Relaxed surfaces of ThOsIrSi2 (P4/nmm)

Miller indices refer to the conventional cell with roughly a = 4.2 Å, c = 9.8 Å. A slab's termination, or an adsorbate's site, needn't be the most stable one. Unless it was free, the lattice is the bulk crystal's, which may come from another functional.

A (001) slab (4 Ir, 4 Os, 8 Si and 4 Th atoms), relaxed in RPBE with the first 6 atoms held:
20
Lattice="6.0355 0 0 0 6.0355 0 0 0 25.3914" pbc="T T F"
Si 1.509 0 11.458
Si 4.527 3.018 11.458
Th 4.527 0 12.696
Th 1.509 3.018 12.696
Ir 1.509 0 13.906
Ir 4.527 3.018 13.906
Th 1.509 0 8.25
Si 4.527 0 9.023
Si 1.509 3.018 9.023
Os 3.054 1.546 10.214
Os 5.999 1.546 10.214
Os 3.054 4.49 10.214
Os 5.999 4.49 10.214
Si 0.085 1.424 15.209
Si 2.933 1.424 15.209
Si 0.085 4.612 15.209
Si 2.933 4.612 15.209
Ir 4.527 0 16.331
Ir 1.509 3.018 16.331
Th 4.527 3.018 17.206

A (001) slab with N added as an adsorbate (4 Ir, 1 N, 4 Os, 8 Si and 4 Th atoms), relaxed in RPBE with the first 13 atoms held:
21
Lattice="6.0355 0 0 0 6.0355 0 0 0 25.3914" pbc="T T F"
Th 4.527 3.018 6.936
Ir 4.527 0 7.81
Ir 1.509 3.018 7.81
Si 0.085 1.424 8.932
Si 2.933 1.424 8.932
Si 0.085 4.612 8.932
Si 2.933 4.612 8.932
Ir 1.509 0 10.235
Ir 4.527 3.018 10.235
Th 4.527 0 11.445
Th 1.509 3.018 11.445
Si 1.509 0 12.683
Si 4.527 3.018 12.683
Os 3.049 4.533 13.845
Os 6.004 4.533 13.845
Os 3.028 1.543 13.906
Os 6.025 1.543 13.906
Si 4.527 0.026 15.024
Si 1.509 3.044 15.043
Th 1.509 5.75 16.19
N 1.509 3.689 16.65

A (001) slab (4 Ir, 4 Os, 8 Si and 4 Th atoms), relaxed in RPBE with the first 13 atoms held:
20
Lattice="6.0355 0 0 0 6.0355 0 0 0 25.3914" pbc="T T F"
Th 4.527 3.018 6.936
Ir 4.527 0 7.81
Ir 1.509 3.018 7.81
Si 0.085 1.424 8.932
Si 2.933 1.424 8.932
Si 0.085 4.612 8.932
Si 2.933 4.612 8.932
Ir 1.509 0 10.235
Ir 4.527 3.018 10.235
Th 4.527 0 11.445
Th 1.509 3.018 11.445
Si 1.509 0 12.683
Si 4.527 3.018 12.683
Os 3.055 1.546 13.929
Os 5.999 1.546 13.929
Os 3.054 4.49 13.93
Os 5.999 4.49 13.93
Si 4.527 0 15.123
Si 1.509 3.017 15.123
Th 1.509 6.034 15.894

A (001) slab with O added as an adsorbate (4 Ir, 1 O, 4 Os, 8 Si and 4 Th atoms), relaxed in RPBE with the first 13 atoms held:
21
Lattice="6.0355 0 0 0 6.0355 0 0 0 25.3914" pbc="T T F"
Th 4.527 3.018 6.936
Ir 4.527 0 7.81
Ir 1.509 3.018 7.81
Si 0.085 1.424 8.932
Si 2.933 1.424 8.932
Si 0.085 4.612 8.932
Si 2.933 4.612 8.932
Ir 1.509 0 10.235
Ir 4.527 3.018 10.235
Th 4.527 0 11.445
Th 1.509 3.018 11.445
Si 1.509 0 12.683
Si 4.527 3.018 12.683
Os 3.06 1.502 13.877
Os 5.993 1.502 13.877
Os 3.048 4.497 13.934
Os 6.006 4.497 13.934
Si 1.509 3.015 15.005
Si 4.527 6.006 15.108
Th 1.509 0.286 16.063
O 1.509 2.43 16.614
